Relaxed structures: R-3 CaSnO3(0001) on P63/mmc GaS(0001)

3 cells of CaSnO3(0001) on 7 of GaS(0001), with [1-100] along [5-4-10]; the film is strained by −0.7% and −0.7% in the plane and +0.6% along its normal. The learned potential PET-MAD placed the film on the substrate, for up to three pairs of terminations. DFT then relaxed up to 6 Å on each side of the interface, with the rest of the substrate held and the rest of the film rigid, and the same atoms of each slab alone.

The interface (24 Ca, 42 Ga, 72 O, 42 S and 24 Sn atoms), relaxed in r2SCAN+rVV10:
204
Lattice="-1.7892 9.2969 0 -7.1568 -6.198 0 0 0 56" pbc="T T F"
S -7.157 -4.129 7.034
S -5.368 -1.03 7.034
S -1.789 -1.03 7.034
S -7.157 2.069 7.034
S -3.578 2.069 7.034
S -5.367 5.168 7.034
S -1.789 5.168 7.034
Ga -7.157 -2.063 8.115
Ga -3.579 -2.063 8.115
Ga -5.368 1.036 8.115
Ga -1.789 1.036 8.115
Ga -7.157 4.135 8.115
Ga -3.579 4.135 8.115
Ga -1.789 7.234 8.115
Ga -7.155 -2.067 10.56
Ga -3.576 -2.066 10.56
Ga -5.366 1.032 10.56
Ga -1.787 1.032 10.56
Ga -7.155 4.131 10.56
Ga -3.576 4.131 10.56
Ga -1.787 7.23 10.56
S -7.157 -4.132 11.636
S -5.368 -1.033 11.636
S -1.789 -1.033 11.636
S -7.157 2.066 11.636
S -3.578 2.066 11.636
S -5.368 5.165 11.636
S -1.789 5.165 11.636
S -7.157 -2.066 14.788
S -3.578 -2.066 14.788
S -5.368 1.033 14.788
S -1.789 1.033 14.788
S -7.157 4.132 14.788
S -3.578 4.132 14.788
S -1.789 7.231 14.788
Ga -7.157 -4.132 15.861
Ga -5.368 -1.033 15.861
Ga -1.789 -1.033 15.861
Ga -7.157 2.066 15.861
Ga -3.578 2.066 15.861
Ga -5.368 5.165 15.861
Ga -1.789 5.165 15.861
Ga -7.157 -4.132 18.298
Ga -5.368 -1.033 18.298
Ga -1.789 -1.033 18.298
Ga -7.157 2.066 18.298
Ga -3.578 2.066 18.298
Ga -5.368 5.165 18.298
Ga -1.789 5.165 18.298
S -7.157 -2.066 19.372
S -3.578 -2.066 19.372
S -5.368 1.033 19.372
S -1.789 1.033 19.372
S -7.157 4.132 19.372
S -3.578 4.132 19.372
S -1.789 7.231 19.372
S -7.157 -4.132 22.523
S -5.368 -1.033 22.523
S -1.789 -1.033 22.523
S -7.157 2.066 22.523
S -3.578 2.066 22.523
S -5.368 5.165 22.523
S -1.789 5.165 22.523
Ga -7.161 -2.07 23.602
Ga -3.573 -2.066 23.603
Ga -5.37 1.039 23.6
Ga -1.79 1.033 23.6
Ga -7.156 4.132 23.602
Ga -3.578 4.132 23.58
Ga -1.789 7.232 23.607
Ga -1.797 1.034 26.039
Ga -5.369 1.084 26.044
Ga -7.159 4.117 26.046
Ga -3.573 4.126 26.005
Ga -7.196 -2.079 26.051
Ga -3.54 -2.078 26.053
Ga -1.787 7.24 26.052
S -5.37 -1.027 27.05
S -7.157 -4.146 27.127
S -1.78 -1.019 27.143
S -3.572 2.081 27.132
S -5.356 5.152 27.116
S -1.809 5.168 27.13
S -7.166 2.071 27.151
Ca -0.169 0.275 29.866
Ca -3.747 4.409 29.859
Ca -5.521 -0.763 30.003
O -6.26 -2.727 30.527
O -3.453 -0.398 30.521
O -6.871 0.846 30.529
O -1.486 1.862 30.54
O -4.458 2.478 30.546
O -7.076 3.723 30.532
O -5.059 5.997 30.544
O -2.662 7.63 30.54
O -1.722 4.749 30.561
Sn -4.936 -3.862 31.573
Sn -3.143 1.312 31.578
Sn -1.359 6.472 31.581
Sn -2.542 -1.789 31.782
Sn -6.133 2.344 31.779
Sn -0.762 3.367 31.787
O -4.246 -2.339 32.843
O -4.805 1.147 32.847
O -6.584 -4.001 32.869
O -7.546 -1.083 32.855
O -2.199 -0.05 32.87
O -7.81 1.775 32.869
O -2.442 2.803 32.875
O -5.776 4.083 32.865
O -3.006 6.335 32.874
Ca -0.165 0.274 33.839
Ca -3.741 4.407 33.838
Ca -5.531 -0.757 33.855
Ca -4.937 -3.858 34.699
Ca -3.144 1.307 34.701
Ca -1.357 6.474 34.702
O -6.212 -2.236 35.661
O -3.912 -0.609 35.661
O -6.47 0.571 35.657
O -1.102 1.604 35.657
O -4.423 2.929 35.661
O -7.49 3.523 35.661
O -2.123 4.556 35.661
O -4.681 5.736 35.657
O -2.633 8.094 35.661
Sn -2.55 -1.791 36.637
Sn -6.128 2.341 36.637
Sn -0.76 3.374 36.637
Sn -5.532 -0.758 37.015
Sn -0.164 0.275 37.015
Sn -3.743 4.407 37.015
O -6.98 -4.155 37.994
O -4.171 -1.938 37.993
O -7.233 -1.347 37.994
O -1.866 -0.314 37.994
O -5.191 1.009 37.994
O -7.749 2.194 37.993
O -2.382 3.227 37.993
O -5.444 3.818 37.994
O -3.401 6.174 37.994
Ca -4.935 -3.858 38.95
Ca -3.146 1.307 38.95
Ca -1.357 6.472 38.95
Ca -2.55 -1.791 39.818
Ca -6.128 2.341 39.818
Ca -0.76 3.374 39.818
O -5.873 -2.528 40.773
O -3.826 -0.17 40.777
O -6.894 0.424 40.777
O -1.526 1.457 40.777
O -4.084 2.637 40.773
O -7.404 3.962 40.777
O -2.037 4.995 40.777
O -5.105 5.589 40.777
O -2.295 7.802 40.773
Sn -5.532 -0.758 41.753
Sn -0.164 0.275 41.753
Sn -3.742 4.407 41.753
Sn -4.935 -3.857 42.131
Sn -3.146 1.308 42.131
Sn -1.357 6.473 42.131
O -6.637 -4.446 43.11
O -4.594 -2.089 43.11
O -7.153 -0.905 43.109
O -1.785 0.128 43.109
O -4.848 0.72 43.11
O -8.173 2.042 43.11
O -2.805 3.075 43.11
O -5.364 4.26 43.109
O -3.059 5.884 43.11
Ca -2.55 -1.792 44.066
Ca -6.128 2.34 44.066
Ca -0.761 3.373 44.066
Ca -5.53 -0.76 44.929
Ca -0.163 0.273 44.929
Ca -3.741 4.405 44.929
O -6.268 -2.685 45.893
O -3.493 -0.435 45.891
O -6.827 0.842 45.894
O -1.46 1.875 45.894
O -4.479 2.48 45.893
O -7.071 3.697 45.891
O -1.704 4.73 45.891
O -5.038 6.007 45.894
O -2.69 7.645 45.893
Sn -4.934 -3.858 46.97
Sn -3.145 1.307 46.97
Sn -1.356 6.472 46.97
Sn -2.548 -1.792 47.182
Sn -6.127 2.34 47.182
Sn -0.759 3.373 47.182
O -6.608 -3.998 48.214
O -4.218 -2.337 48.214
O -7.555 -1.106 48.216
O -2.188 -0.073 48.216
O -4.818 1.167 48.214
O -7.796 1.795 48.214
O -2.429 2.828 48.214
O -5.766 4.059 48.216
O -3.029 6.332 48.214
Ca -5.53 -0.759 48.908
Ca -0.163 0.274 48.908
Ca -3.741 4.406 48.908

The strained slab of R-3 CaSnO3(0001) alone (24 Ca, 72 O and 24 Sn atoms), relaxed in r2SCAN+rVV10:
120
Lattice="-1.7892 9.2969 0 -7.1568 -6.198 0 0 0 33.6" pbc="T T F"
Ca -5.53 -0.755 7.32
Ca -0.163 0.278 7.321
Ca -3.742 4.41 7.321
O -6.245 -2.695 7.955
O -3.494 -0.403 7.955
O -6.854 0.833 7.955
O -1.487 1.866 7.955
O -4.456 2.47 7.956
O -7.073 3.729 7.955
O -1.705 4.762 7.955
O -5.065 5.998 7.955
O -2.667 7.635 7.956
Sn -4.935 -3.854 8.998
Sn -3.146 1.311 8.998
Sn -1.356 6.476 8.998
Sn -2.549 -1.788 9.2
Sn -6.128 2.344 9.2
Sn -0.76 3.377 9.2
O -6.588 -3.999 10.279
O -4.235 -2.349 10.279
O -7.561 -1.081 10.279
O -2.193 -0.048 10.279
O -4.799 1.165 10.279
O -7.813 1.783 10.279
O -2.445 2.815 10.279
O -5.772 4.084 10.28
O -3.01 6.33 10.279
Ca -5.532 -0.755 11.261
Ca -0.164 0.278 11.261
Ca -3.742 4.41 11.261
Ca -4.935 -3.854 12.122
Ca -3.146 1.311 12.122
Ca -1.357 6.476 12.122
O -6.212 -2.233 13.075
O -3.912 -0.606 13.075
O -6.47 0.574 13.072
O -1.102 1.607 13.072
O -4.423 2.932 13.075
O -7.49 3.526 13.075
O -2.123 4.559 13.075
O -4.681 5.739 13.072
O -2.634 8.097 13.075
Sn -2.55 -1.788 14.051
Sn -6.128 2.344 14.051
Sn -0.761 3.377 14.051
Sn -5.532 -0.755 14.429
Sn -0.165 0.278 14.429
Sn -3.743 4.41 14.429
O -6.98 -4.152 15.408
O -4.171 -1.935 15.408
O -7.234 -1.343 15.408
O -1.866 -0.31 15.408
O -5.191 1.012 15.408
O -7.75 2.197 15.408
O -2.382 3.23 15.408
O -5.444 3.821 15.408
O -3.402 6.177 15.408
Ca -4.936 -3.855 16.364
Ca -3.147 1.31 16.364
Ca -1.357 6.476 16.364
Ca -2.55 -1.788 17.232
Ca -6.128 2.344 17.232
Ca -0.761 3.377 17.232
O -5.874 -2.525 18.188
O -3.826 -0.167 18.191
O -6.894 0.427 18.191
O -1.526 1.46 18.191
O -4.084 2.64 18.188
O -7.405 3.965 18.191
O -2.037 4.998 18.191
O -5.105 5.592 18.191
O -2.295 7.805 18.188
Sn -5.532 -0.755 19.168
Sn -0.164 0.278 19.168
Sn -3.743 4.41 19.168
Sn -4.936 -3.854 19.546
Sn -3.147 1.311 19.546
Sn -1.357 6.476 19.546
O -6.637 -4.442 20.524
O -4.594 -2.086 20.524
O -7.153 -0.902 20.524
O -1.786 0.131 20.524
O -4.848 0.723 20.524
O -8.173 2.046 20.524
O -2.805 3.078 20.524
O -5.364 4.263 20.524
O -3.059 5.887 20.524
Ca -2.55 -1.788 21.48
Ca -6.128 2.343 21.48
Ca -0.761 3.376 21.48
Ca -5.531 -0.757 22.343
Ca -0.163 0.276 22.343
Ca -3.741 4.409 22.343
O -6.269 -2.681 23.307
O -3.493 -0.432 23.305
O -6.828 0.845 23.308
O -1.46 1.878 23.308
O -4.479 2.483 23.307
O -7.072 3.7 23.305
O -1.704 4.733 23.305
O -5.038 6.01 23.308
O -2.69 7.648 23.307
Sn -4.935 -3.855 24.385
Sn -3.145 1.31 24.385
Sn -1.356 6.475 24.385
Sn -2.549 -1.789 24.597
Sn -6.127 2.343 24.597
Sn -0.759 3.376 24.597
O -6.608 -3.995 25.628
O -4.218 -2.334 25.628
O -7.556 -1.103 25.631
O -2.188 -0.07 25.631
O -4.819 1.17 25.628
O -7.797 1.798 25.628
O -2.429 2.831 25.628
O -5.766 4.062 25.631
O -3.03 6.335 25.628
Ca -5.531 -0.756 26.323
Ca -0.163 0.277 26.323
Ca -3.741 4.409 26.323
